Relaxed structures from a DFT study of the aqueous equilibrium [MnO3(OH)]⁻ ⇌ [MnO4]²⁻ + H⁺

They can include metastable forms and fragments. Learned potentials proposed many of the starting structures.

A dissolved species (1 Mn and 4 O atoms, charge -2, doublet), relaxed in B3LYP-D4 in a continuum of water:
5
pbc="F F F"
Mn 0 0 0
O -0.24 1.441 0.75
O 1.459 -0.009 -0.752
O -1.198 -0.218 -1.102
O -0.022 -1.215 1.104

A dissolved species with 12 outer waters (24 H, 1 Mn and 16 O atoms, charge -2, doublet), relaxed in B3LYP-D4 in a continuum of water:
41
pbc="F F F"
Mn -0.224 0.692 1.113
O -0.501 -0.713 0.257
O 1.418 0.979 1.09
O -0.696 0.485 2.636
O -0.971 1.919 0.364
O 1.609 -1.61 -1.205
H 0.842 -1.362 -0.624
H 1.982 -0.727 -1.441
O -3.985 -1.721 -1.734
H -3.138 -1.308 -2.04
H -4.015 -2.585 -2.173
O -0.161 4.115 3.379
H 0.684 3.884 2.924
H 0.001 4.985 3.772
O 2.311 1.059 -1.513
H 1.485 1.39 -1.934
H 2.088 1.091 -0.551
O 3.12 -0.748 2.404
H 3.259 -1.48 1.765
H 2.493 -0.144 1.942
O -4.179 0.167 2.27
H -3.752 -0.571 1.766
H -5.11 -0.089 2.339
O -0.238 1.945 -2.348
H -0.474 2.093 -1.405
H -0.706 1.104 -2.542
O -1.576 -0.542 -2.287
H -1.224 -0.581 -1.365
H -1.011 -1.181 -2.784
O -2.929 -1.844 0.868
H -2.04 -1.457 0.678
H -3.366 -1.872 -0.013
O 0.205 -2.341 -3.432
H 0.654 -1.985 -4.213
H 0.806 -2.132 -2.672
O 2.141 3.384 2.031
H 1.893 2.481 1.691
H 2.895 3.23 2.62
O 3.388 -2.805 0.488
H 2.769 -2.399 -0.173
H 4.253 -2.806 0.052

A dissolved species with 12 outer waters (24 H, 1 Mn and 16 O atoms, charge -2, doublet), relaxed in B3LYP-D4 in a continuum of water:
41
pbc="F F F"
Mn -0.421 1.136 0.319
O -0.488 -0.25 -0.56
O 1.045 1.244 1.047
O -1.577 1.105 1.48
O -0.692 2.394 -0.688
O -2.435 1.742 -2.811
H -2.862 0.876 -2.63
H -1.871 1.931 -2.031
O 1.483 -0.963 2.617
H 2.31 -0.91 3.118
H 1.413 -0.118 2.105
O -2.756 -1.733 -0.169
H -2.383 -2.628 -0.007
H -1.955 -1.159 -0.241
O 1.336 4.047 -1.614
H 0.635 3.45 -1.268
H 2.026 3.437 -1.96
O -1.293 -1.085 3.204
H -0.318 -1.152 3.152
H -1.491 -0.346 2.587
O 0.874 -2.424 0.348
H 1.16 -2.084 1.228
H 0.386 -1.652 -0.031
O 3.36 0.643 -0.366
H 3.31 -0.312 -0.61
H 2.527 0.832 0.122
O -3.754 -0.737 -2.501
H -3.457 -1.185 -1.668
H -4.702 -0.582 -2.376
O -2.13 3.443 2.798
H -2.518 3.156 3.638
H -1.92 2.602 2.324
O 3.273 2.243 -2.551
H 4.146 2.655 -2.632
H 3.346 1.637 -1.766
O 3.189 -2.038 -1.071
H 2.374 -2.275 -0.562
H 3.897 -2.564 -0.672
O -1.335 -4.071 0.471
H -1.244 -4.741 -0.223
H -0.486 -3.564 0.45

A dissolved species with 12 outer waters (24 H, 1 Mn and 16 O atoms, charge -2, doublet), relaxed in B3LYP-D4 in a continuum of water:
41
pbc="F F F"
Mn -0.796 -0.22 0.275
O 0.219 -1.524 0.534
O -0.03 1.156 0.803
O -2.14 -0.46 1.124
O -1.068 -0.078 -1.316
O 2.224 -1.831 -1.257
H 2.664 -2.66 -1.015
H 1.47 -1.749 -0.619
O 0.555 2.975 -3.376
H 0.663 3.932 -3.484
H 1.016 2.757 -2.522
O -1.987 2.176 -2.615
H -1.753 1.367 -2.106
H -1.114 2.518 -2.925
O -1.014 -3.911 0.445
H -0.546 -3.035 0.484
H -1.293 -4.083 1.357
O 1.677 2.37 -0.997
H 2.423 1.728 -0.935
H 1.003 1.988 -0.387
O -0.927 2.002 3.223
H -0.285 2.668 3.512
H -0.626 1.743 2.315
O 1.398 -1.671 2.922
H 0.955 -1.687 2.029
H 1.798 -2.545 3.041
O 2.422 0.79 2.065
H 1.557 0.971 1.629
H 2.274 -0.084 2.482
O -0.49 -0.42 4.596
H 0.168 -0.895 4.046
H -0.634 0.433 4.13
O 3.615 0.441 -0.434
H 3.189 -0.386 -0.76
H 3.309 0.512 0.501
O -3.531 1.501 -4.776
H -4.195 2.203 -4.841
H -2.977 1.753 -3.995
O -3.198 -3.211 -1.113
H -2.438 -3.502 -0.555
H -3.558 -4.03 -1.483

A dissolved species with 12 outer waters (24 H, 1 Mn and 16 O atoms, charge -2, doublet), relaxed in B3LYP-D4 in a continuum of water:
41
pbc="F F F"
Mn 0.675 -1.142 -0.002
O 0.664 -2.779 0.068
O 2.211 -0.599 0.193
O -0.245 -0.514 1.203
O 0.068 -0.672 -1.448
O 1.175 1.048 -3.283
H 0.336 1.276 -3.744
H 0.888 0.382 -2.615
O 1.45 3.217 -1.588
H 1.888 2.843 -0.785
H 1.395 2.457 -2.219
O -1.4 1.603 -4.268
H -1.748 1.415 -3.358
H -1.555 2.55 -4.403
O 1.855 -3.636 2.503
H 1.398 -3.429 1.662
H 2.353 -2.81 2.689
O 2.449 2.109 0.755
H 2.45 1.155 0.511
H 1.598 2.207 1.245
O -1.689 -3.793 1.094
H -0.84 -3.508 0.679
H -1.71 -3.259 1.919
O -1.029 3.294 -0.533
H -0.136 3.353 -0.973
H -1.445 4.162 -0.645
O -1.397 -1.956 3.194
H -2.202 -1.471 3.428
H -0.954 -1.395 2.506
O -3.378 -2.356 -0.557
H -4.207 -2.852 -0.628
H -2.811 -2.902 0.041
O -0.127 2.157 1.851
H -0.221 1.2 1.631
H -0.533 2.621 1.085
O -2.108 1.005 -1.682
H -1.788 1.828 -1.247
H -1.386 0.352 -1.527
O 3.121 -1.121 2.733
H 4.089 -1.139 2.705
H 2.845 -0.904 1.808

A dissolved species with 12 outer waters (24 H, 1 Mn and 16 O atoms, charge -2, doublet), relaxed in B3LYP-D4 in a continuum of water:
41
pbc="F F F"
Mn -0.195 -0.565 -0.541
O -1.288 -1.735 -0.067
O 1.234 -1.259 -0.789
O -0.148 0.598 0.61
O -0.739 0.112 -1.939
O -3.401 0.888 -1.541
H -2.5 0.578 -1.788
H -3.623 0.339 -0.756
O -2.002 2.604 0.247
H -1.335 1.905 0.451
H -2.602 2.154 -0.387
O 2.867 1.968 -0.748
H 3.395 2.78 -0.786
H 2.138 2.104 -1.41
O -0.419 -2.938 2.171
H -1.131 -3.442 2.591
H -0.806 -2.548 1.34
O 3.288 -1.23 2.257
H 3.854 -1.222 3.042
H 2.403 -0.914 2.574
O -3.643 -0.666 0.81
H -2.771 -1.065 0.569
H -3.441 -0.05 1.53
O 0.742 -0.52 2.987
H 0.457 -0.017 2.19
H 0.305 -1.392 2.863
O 2.219 -3.781 1.652
H 2.677 -2.934 1.844
H 1.275 -3.576 1.826
O -3.026 -2.497 -2.064
H -2.376 -2.24 -1.366
H -3.451 -1.659 -2.301
O -0.579 4.344 -1.29
H -1.205 4.804 -1.868
H -1.14 3.755 -0.719
O 0.832 2.305 -2.531
H 0.261 1.516 -2.366
H 0.325 3.06 -2.151
O 4.429 -0.238 -1.311
H 5.241 0.111 -1.708
H 3.878 0.562 -1.128

A dissolved species with 12 outer waters (24 H, 1 Mn and 16 O atoms, charge -2, doublet), relaxed in B3LYP-D4 in a continuum of water:
41
pbc="F F F"
Mn 0.778 -0.711 -0.423
O 0.957 -2.303 -0.736
O 2.16 0.063 -0.831
O 0.459 -0.449 1.159
O -0.484 -0.119 -1.316
O -1.377 -2.211 2.221
H -1.522 -2.784 1.432
H -0.663 -1.602 1.919
O -1.566 3.251 0.079
H -1.024 3.128 -0.733
H -2.143 2.449 0.071
O 4.646 1.817 1.979
H 5.416 2.333 1.697
H 3.893 2.158 1.429
O 0.181 -3.091 -3.323
H 0.574 -2.828 -2.462
H -0.748 -2.809 -3.222
O 2.531 2.542 0.421
H 1.733 2.537 1.003
H 2.426 1.717 -0.103
O -3.378 -0.383 2.303
H -2.668 -1.078 2.326
H -3.173 0.206 3.044
O -1.436 -3.676 -0.155
H -0.521 -3.353 -0.305
H -1.94 -3.179 -0.834
O 0.231 2.218 1.923
H 0.249 1.263 1.688
H -0.431 2.615 1.307
O -0.082 2.455 -2.166
H -0.58 2.561 -2.99
H -0.199 1.504 -1.919
O 4.403 -0.694 0.696
H 3.612 -0.485 0.154
H 4.577 0.143 1.179
O -2.845 0.822 -0.124
H -2.024 0.406 -0.467
H -3.014 0.397 0.75
O -2.248 -1.993 -2.256
H -1.671 -1.26 -1.923
H -3.09 -1.576 -2.491
